Relaxed point defects in TaAu3Te4 (P-43m)

Each is one defect in a periodic cell, named by the atoms that it adds and removes. Nearby atoms may have rearranged, and its site needn't be the most stable one. Unless it was free, the lattice is the bulk crystal's, which may come from another functional.

One interstitial H atom (Au18HTa6Te24, charge -1), loosely relaxed in r2SCAN+rVV10:
49
Lattice="-6.2117 -6.2117 6.2117 -6.2117 6.2117 6.2117 -6.2117 0 -12.4234" pbc="T T T"
Au -6.242 0.049 -9.297
Te -10.841 -1.551 -7.787
Te -7.737 1.658 -7.721
Au -12.432 -3.077 -6.191
Ta -6.206 0.013 -6.222
Au -9.319 0.06 -6.208
Au -12.465 3.075 -6.16
Te -10.849 -4.665 -4.673
Te -7.779 -1.557 -4.656
Te -10.913 1.514 -4.571
Te -13.93 -1.524 -4.547
Au -6.228 0.055 -3.117
Au -12.319 -0.099 -2.714
Te -10.528 -1.879 -1.882
Te -14.047 1.629 -1.654
Te -4.637 -1.537 -1.591
Te -10.805 4.687 -1.621
Te -7.855 1.516 -1.518
Au -12.33 -2.687 -0.095
Au -15.571 -0.064 -0.08
Au -9.694 -0.094 -0.099
Au -9.342 -6.133 0.006
Au -6.211 -3.072 0.007
Ta -6.22 0.005 0.014
Au -3.135 0.034 0.022
Ta -0.03 -0.012 -0.003
Au -6.276 3.083 0.033
Au -12.362 3.175 -0.05
Ta -12.58 0.174 0.166
H -13.592 1.176 1.174
Te -10.92 -4.552 1.52
Te -7.857 -1.527 1.514
Te -14.058 -1.635 1.64
Te -1.603 -1.545 1.602
Te -10.757 1.627 1.632
Te -4.66 1.587 1.62
Te -7.841 4.67 1.579
Au -6.263 -0.029 3.105
Au -12.33 -0.077 3.152
Te -13.945 1.556 4.628
Te -4.7 4.594 4.624
Te -7.806 -4.613 4.653
Te -10.821 -1.621 4.714
Te -7.829 1.558 4.652
Ta -12.419 -0.015 6.236
Ta -6.222 -0.006 6.219
Au -9.306 -0.023 6.288
Te -10.862 1.583 7.808
Au -12.458 0.009 9.329

One interstitial H atom (Au18HTa6Te24, charge -2, atomic moments summing to 0.6 μB), loosely relaxed in r2SCAN+rVV10:
49
Lattice="-6.2117 -6.2117 6.2117 -6.2117 6.2117 6.2117 -6.2117 0 -12.4234" pbc="T T T"
Au -6.262 0.024 -9.308
Te -10.84 -1.552 -7.791
Te -7.732 1.658 -7.731
Au -12.412 -3.075 -6.176
Ta -12.426 -0.001 -6.192
Ta -6.208 0.015 -6.229
Au -9.32 0.069 -6.213
Au -12.448 3.076 -6.165
Te -10.845 -4.703 -4.685
Te -7.775 -1.553 -4.665
Te -10.92 1.509 -4.564
Te -13.917 -1.516 -4.545
Au -6.226 0.049 -3.111
Au -12.324 -0.104 -2.652
Te -10.524 -1.909 -1.895
Te -14.066 1.666 -1.668
Te -4.633 -1.556 -1.594
Te -10.803 4.685 -1.628
Te -7.864 1.5 -1.505
Au -12.339 -2.653 -0.093
Au -15.558 -0.096 -0.107
Au -9.759 -0.109 -0.076
Au -9.34 -6.147 0.012
Au -6.224 -3.076 0
Ta -6.218 0.004 0.006
Au -3.135 0.053 0.002
Au -6.278 3.081 0.014
Au -12.356 3.187 -0.044
Ta -12.606 0.211 0.206
H -13.616 1.217 1.215
Te -10.927 -4.557 1.516
Te -7.856 -1.521 1.513
Te -1.619 -1.559 1.581
Te -4.649 1.599 1.616
Te -7.836 4.652 1.581
Te -14.074 -1.668 1.669
Te -10.733 1.677 1.667
Au -12.299 -0.097 3.148
Au -6.251 -0.019 3.098
Te -7.805 -4.585 4.643
Te -13.935 1.531 4.619
Te -7.818 1.56 4.645
Te -4.701 4.582 4.589
Te -10.797 -1.627 4.726
Ta -12.425 -0.016 6.232
Ta -6.235 6.189 6.19
Au -9.29 -0.007 6.296
Te -10.861 1.59 7.802
Au -12.47 0.025 9.319

One interstitial H atom (Au36HTa12Te48, charge +1), relaxed in r2SCAN+rVV10:
97
Lattice="6.2117 12.4234 6.2117 6.2117 6.2117 -12.4234 -6.2117 12.4234 -6.2117" pbc="T T T"
Ta 0.003 18.625 -18.594
Au -0.137 18.786 -15.588
Te 1.461 17.169 -14.077
Te 4.633 13.99 -13.985
Au -0.025 15.549 -12.477
Au 3.078 18.655 -12.467
Au 3.102 12.411 -12.42
Ta 6.214 12.419 -12.417
Au 6.197 15.532 -12.415
Ta 6.199 18.627 -12.429
Ta -0.033 18.667 -12.361
Au 6.205 21.739 -12.417
Au 3.103 24.844 -12.41
Ta 6.206 24.828 -12.417
Te 1.571 14.035 -10.887
Te 4.59 17.067 -10.874
Te 4.641 10.839 -10.844
Te 7.777 14.003 -10.844
Te -1.567 17.044 -10.825
Te 1.586 20.205 -10.821
Te 7.767 20.199 -10.847
Te 4.626 23.263 -10.842
H 5.252 7.17 -10.55
Au 0.018 12.442 -9.338
Au 6.208 12.419 -9.315
Au -0.002 18.635 -9.294
Au 6.179 18.626 -9.328
Au 6.204 24.837 -9.319
Te 1.576 10.862 -7.8
Te 7.79 10.852 -7.785
Te -1.56 14.009 -7.797
Te 4.638 13.998 -7.784
Te 1.58 17.063 -7.777
Te 7.767 17.052 -7.808
Te 4.637 20.212 -7.777
Te 1.569 23.277 -7.77
Te 7.785 23.269 -7.792
Te 4.614 26.407 -7.796
Te 4.582 7.843 -7.654
Te 10.86 20.197 -7.717
Au -3.056 12.362 -6.276
Au 3.068 6.162 -6.16
Au 0.011 9.312 -6.237
Au 6.25 9.356 -6.153
Ta 0.009 12.424 -6.21
Au 3.105 12.429 -6.214
Ta 6.211 12.427 -6.206
Au 0.002 15.535 -6.205
Au 6.207 15.53 -6.209
Ta -0.004 18.635 -6.203
Au 3.106 18.64 -6.202
Ta 6.207 18.626 -6.211
Au 9.307 18.57 -6.186
Au -0.006 21.749 -6.195
Au 6.217 21.743 -6.21
Au 3.097 24.852 -6.192
Ta 6.212 24.851 -6.222
Te -4.498 13.989 -4.682
Te 10.851 16.925 -4.676
Te 1.552 7.786 -4.622
Te -1.558 10.826 -4.637
Te 4.627 10.872 -4.615
Te 1.574 14 -4.633
Te 7.784 14.004 -4.632
Te -1.585 17.056 -4.633
Te 4.632 17.057 -4.631
Te 1.571 20.212 -4.628
Te 7.79 20.199 -4.638
Te 4.645 23.28 -4.634
Au -0.022 6.198 -3.101
Au 0.003 12.417 -3.109
Au 6.217 12.434 -3.09
Au 0.006 18.619 -3.111
Au 6.212 18.628 -3.105
Te 1.585 4.647 -1.582
Te 4.635 7.794 -1.56
Te 1.567 10.84 -1.572
Te -1.569 14.005 -1.587
Te 4.63 13.997 -1.562
Te 1.569 17.048 -1.575
Te 7.775 17.046 -1.572
Te -1.583 20.188 -1.584
Te 4.634 20.2 -1.575
Te 1.56 23.274 -1.593
Au 0.047 21.688 -0.052
Au 0.057 3.112 0.026
Au 3.104 6.218 0.01
Au 3.094 12.42 0.001
Ta 6.202 12.425 0.018
Au 6.2 15.527 0.011
Au 3.107 18.616 -0.01
Ta 6.2 18.624 0.01
Te 4.618 10.852 1.589
Te 7.773 14.005 1.596
Te 4.621 17.049 1.583
Te 1.588 20.186 1.579
Au 6.187 12.432 3.127

One interstitial H atom (Au36HTa12Te48, atomic moments summing to 0.7 μB), relaxed in r2SCAN+rVV10:
97
Lattice="6.2117 12.4234 6.2117 6.2117 6.2117 -12.4234 -6.2117 12.4234 -6.2117" pbc="T T T"
Au 0.03 18.599 -15.491
Te 4.628 13.989 -13.98
Te 1.585 17.04 -13.972
Te 4.657 26.448 -13.945
Ta 0.005 12.422 -12.405
Au 3.109 12.401 -12.395
Au -0.005 15.523 -12.394
Au 6.194 15.532 -12.409
Ta 0.002 18.625 -12.405
Au 3.097 18.649 -12.419
Ta 6.204 18.63 -12.411
Au 6.196 21.755 -12.409
Ta 6.203 24.842 -12.4
Au 3.108 24.856 -12.403
Ta 6.126 6.287 -12.313
H 5.117 7.303 -11.307
Te 4.665 10.814 -10.864
Te 7.764 26.443 -10.863
Te 1.583 13.993 -10.828
Te 7.771 13.999 -10.835
Te -1.582 17.061 -10.828
Te 4.614 17.067 -10.84
Te 1.567 20.213 -10.835
Te 7.772 20.211 -10.84
Te 4.624 23.275 -10.818
Au -0.01 12.436 -9.299
Au 6.21 12.397 -9.312
Au -0.005 18.637 -9.301
Au 6.184 18.646 -9.312
Au 6.218 24.856 -9.308
Te 4.647 7.773 -7.772
Te 7.791 10.848 -7.765
Te 1.572 10.853 -7.782
Te 4.629 13.974 -7.783
Te 7.747 17.028 -7.818
Te 1.559 17.06 -7.764
Te 4.629 20.216 -7.76
Te 1.574 23.283 -7.765
Te 7.787 23.274 -7.779
Te 4.637 26.418 -7.764
Te -1.608 13.969 -7.746
Au -3.278 12.355 -6.259
Au 9.294 18.559 -6.271
Ta 0.001 6.211 -6.199
Au 3.103 6.212 -6.195
Au -0.017 9.33 -6.214
Au 6.201 9.324 -6.195
Ta -0.004 12.424 -6.195
Au 3.089 12.422 -6.191
Ta 6.205 12.415 -6.195
Au -0.03 15.527 -6.197
Au 6.186 15.521 -6.209
Ta -0.012 18.639 -6.194
Au 3.098 18.63 -6.194
Ta 6.206 18.621 -6.209
Au 6.229 21.738 -6.194
Au -0.005 21.759 -6.182
Au 3.104 24.855 -6.18
Te -1.604 10.87 -4.653
Te 7.811 20.179 -4.655
Te 1.571 7.806 -4.639
Te 4.627 10.854 -4.615
Te -4.567 14.017 -4.606
Te 1.566 14.009 -4.621
Te 7.77 14.002 -4.625
Te 10.813 16.993 -4.597
Te -1.594 17.074 -4.62
Te 4.634 17.061 -4.621
Te 1.566 20.212 -4.617
Te 4.64 23.269 -4.618
Au -0.007 6.232 -3.113
Au -0.003 12.409 -3.106
Au 6.203 12.429 -3.08
Au -0.022 18.645 -3.085
Au 6.238 18.624 -3.102
Te 1.722 23.105 -1.702
Te 1.61 4.677 -1.607
Te 4.645 7.807 -1.561
Te 1.569 10.846 -1.559
Te -1.569 13.994 -1.568
Te 1.564 17.065 -1.567
Te 7.789 17.05 -1.553
Te 4.644 20.201 -1.579
Te 4.627 14.001 -1.547
Au 0.08 3.132 -0.059
Ta 0.009 6.207 -0.001
Au 3.109 6.24 0.009
Au 3.102 12.411 0.027
Ta 6.203 12.427 0.026
Au 6.212 15.524 0.032
Au 3.099 18.644 0.001
Au 0.051 21.905 -0.029
Te 4.654 10.876 1.623
Te 7.762 13.976 1.622
Te 4.626 17.07 1.584
Au 6.289 12.349 3.278
Te 4.633 14.002 4.588
